Relaxed structures: Fm-3m NaBr(100) on Fm-3m CsF(100)

5 cells of NaBr(100) on 5 of CsF(100), with [03-1] along [01-3]; the film is strained by +1.0% and +1.0% in the plane and −0.2% along its normal. The learned potential PET-MAD placed the film on the substrate, for up to three pairs of terminations. DFT then relaxed up to 6 Å on each side of the interface, with the rest of the substrate held and the rest of the film rigid, and the same atoms of each slab alone.

The interface (35 Br, 35 Cs, 35 F and 35 Na atoms), relaxed in r2SCAN+rVV10:
140
Lattice="4.2077 8.4155 0 -8.4155 4.2077 0 0 0 53.76" pbc="T T F"
Cs -0.002 0.002 7.295
Cs -4.21 4.209 7.295
Cs -0.002 4.209 7.295
Cs -4.21 8.417 7.295
Cs -0.002 8.417 7.295
F -2.109 2.104 7.406
F -6.317 6.312 7.406
F -2.109 6.312 7.406
F 2.099 6.312 7.406
F -2.109 10.52 7.406
F -0.001 0.008 10.239
F -4.209 4.216 10.239
F -0.001 4.216 10.239
F -4.209 8.424 10.239
F -0.001 8.424 10.239
Cs -2.097 2.112 10.309
Cs -6.305 6.32 10.309
Cs -2.097 6.32 10.309
Cs 2.111 6.32 10.309
Cs -2.097 10.527 10.309
Cs 0 0 13.298
F -2.104 2.104 13.298
Cs -4.208 4.208 13.298
Cs 0 4.208 13.298
F -6.312 6.312 13.298
F -2.104 6.312 13.298
F 2.104 6.312 13.298
Cs -4.208 8.415 13.298
Cs 0 8.415 13.298
F -2.104 10.519 13.298
F 0 0 16.273
Cs -2.104 2.104 16.273
F -4.208 4.208 16.273
F 0 4.208 16.273
Cs -6.312 6.312 16.273
Cs -2.104 6.312 16.273
Cs 2.104 6.312 16.273
F -4.208 8.415 16.273
F 0 8.415 16.273
Cs -2.104 10.519 16.273
Cs 0 0 19.249
F -2.104 2.104 19.249
Cs -4.208 4.208 19.249
Cs 0 4.208 19.249
F -6.312 6.312 19.249
F -2.104 6.312 19.249
F 2.104 6.312 19.249
Cs -4.208 8.415 19.249
Cs 0 8.415 19.249
F -2.104 10.519 19.249
Cs -2.072 2.064 22.214
F 0.019 4.188 22.184
Cs -6.271 6.312 22.217
Cs -2.108 6.274 22.21
Cs 2.102 6.318 22.211
F -4.221 4.141 22.29
F -4.164 8.445 22.288
F -0.035 8.427 22.285
Cs -2.092 10.504 22.278
F -4.145 12.58 22.294
F -2.077 2.054 25.06
Cs 0.009 4.18 25.133
F -6.281 6.301 25.067
F -2.119 6.261 25.052
F 2.093 6.306 25.055
Cs -4.182 4.183 25.276
Cs -4.217 8.38 25.271
Cs 0.015 8.367 25.268
Cs -4.205 12.614 25.281
F -2.097 10.479 25.915
Na -2.101 10.448 28.115
Br -5.897 4.988 28.661
Br -2.516 7.471 28.652
Br 0.864 10.022 28.66
Br -5.069 10.849 28.653
Br 0.001 4.122 28.778
Na -0.439 1.185 28.908
Na -2.935 4.563 28.907
Na 0.44 7.062 28.901
Na -5.476 7.89 28.899
Br -2.103 10.432 31.641
Br -0.439 1.177 31.731
Na 0.001 4.12 31.731
Br -2.942 4.56 31.73
Na -5.902 4.916 31.661
Br 0.439 7.063 31.728
Na -2.512 7.534 31.657
Br -5.472 7.889 31.727
Na 0.795 10.023 31.66
Na -5.002 10.839 31.658
Na -0.421 1.176 34.641
Br 0 4.121 34.641
Na -2.945 4.542 34.641
Br -5.891 4.963 34.641
Na 0.421 7.066 34.641
Br -2.525 7.487 34.641
Na -5.47 7.908 34.641
Br 0.842 10.012 34.641
Na -2.104 10.433 34.641
Br -5.049 10.853 34.641
Br -0.421 1.176 37.581
Na 0 4.121 37.581
Br -2.945 4.542 37.581
Na -5.891 4.963 37.581
Br 0.421 7.066 37.581
Na -2.525 7.487 37.581
Br -5.47 7.908 37.581
Na 0.842 10.012 37.581
Br -2.104 10.433 37.581
Na -5.049 10.853 37.581
Na -0.421 1.176 40.521
Br 0 4.121 40.521
Na -2.945 4.542 40.521
Br -5.891 4.963 40.521
Na 0.421 7.066 40.521
Br -2.525 7.487 40.521
Na -5.47 7.908 40.521
Br 0.842 10.012 40.521
Na -2.104 10.433 40.521
Br -5.049 10.853 40.521
Br -0.419 1.173 43.446
Br -2.943 4.539 43.446
Br 0.423 7.064 43.446
Br -5.468 7.906 43.446
Br -2.102 10.43 43.446
Na 0.013 4.125 43.481
Na -5.878 4.967 43.481
Na -2.512 7.492 43.481
Na 0.854 10.016 43.481
Na -5.037 10.858 43.481
Na -0.415 1.174 46.335
Na -2.939 4.541 46.335
Na 0.427 7.065 46.335
Na -5.464 7.907 46.335
Na -2.098 10.432 46.335
Br 0.005 4.117 46.461
Br -5.886 4.958 46.461
Br -2.52 7.483 46.461
Br 0.846 10.008 46.461
Br -5.044 10.849 46.461

The strained slab of Fm-3m NaBr(100) alone (35 Br and 35 Na atoms), relaxed in r2SCAN+rVV10:
70
Lattice="4.2077 8.4155 0 -8.4155 4.2077 0 0 0 32" pbc="T T F"
Br 0.006 4.112 7.128
Br -5.888 4.951 7.126
Br -2.516 7.481 7.126
Br 0.845 10.005 7.126
Br -5.042 10.841 7.126
Na -2.097 10.425 7.247
Na -0.417 1.171 7.255
Na -2.93 4.539 7.255
Na 0.435 7.056 7.252
Na -5.468 7.892 7.255
Br -0.419 1.168 10.133
Na 0.001 4.117 10.095
Br -2.948 4.534 10.133
Na -5.889 4.953 10.091
Br 0.419 7.061 10.133
Na -2.52 7.49 10.089
Br -5.468 7.903 10.133
Na 0.838 10.007 10.088
Br -2.103 10.426 10.136
Na -5.043 10.847 10.088
Na -0.425 1.171 13.054
Br -0.004 4.116 13.054
Na -2.95 4.537 13.054
Br -5.895 4.958 13.054
Na 0.417 7.062 13.054
Br -2.529 7.482 13.054
Na -5.474 7.903 13.054
Br 0.838 10.007 13.054
Na -2.108 10.428 13.054
Br -5.053 10.849 13.054
Br -0.425 1.171 15.994
Na -0.004 4.116 15.994
Br -2.95 4.537 15.994
Na -5.895 4.958 15.994
Br 0.417 7.062 15.994
Na -2.529 7.482 15.994
Br -5.474 7.903 15.994
Na 0.838 10.007 15.994
Br -2.108 10.428 15.994
Na -5.053 10.849 15.994
Na -0.425 1.171 18.934
Br -0.004 4.116 18.934
Na -2.95 4.537 18.934
Br -5.895 4.958 18.934
Na 0.417 7.062 18.934
Br -2.529 7.482 18.934
Na -5.474 7.903 18.934
Br 0.838 10.007 18.934
Na -2.108 10.428 18.934
Br -5.053 10.849 18.934
Br -0.423 1.169 21.86
Na 0.008 4.121 21.895
Br -2.947 4.535 21.86
Na -5.882 4.962 21.895
Br 0.419 7.059 21.86
Na -2.516 7.487 21.895
Br -5.472 7.901 21.86
Na 0.85 10.012 21.895
Br -2.106 10.425 21.86
Na -5.041 10.853 21.895
Na -0.419 1.17 24.748
Na -2.944 4.536 24.748
Na 0.423 7.061 24.748
Na -5.468 7.902 24.748
Na -2.102 10.427 24.748
Br 0.001 4.112 24.874
Br -5.89 4.954 24.874
Br -2.524 7.478 24.874
Br 0.842 10.003 24.874
Br -5.049 10.845 24.874
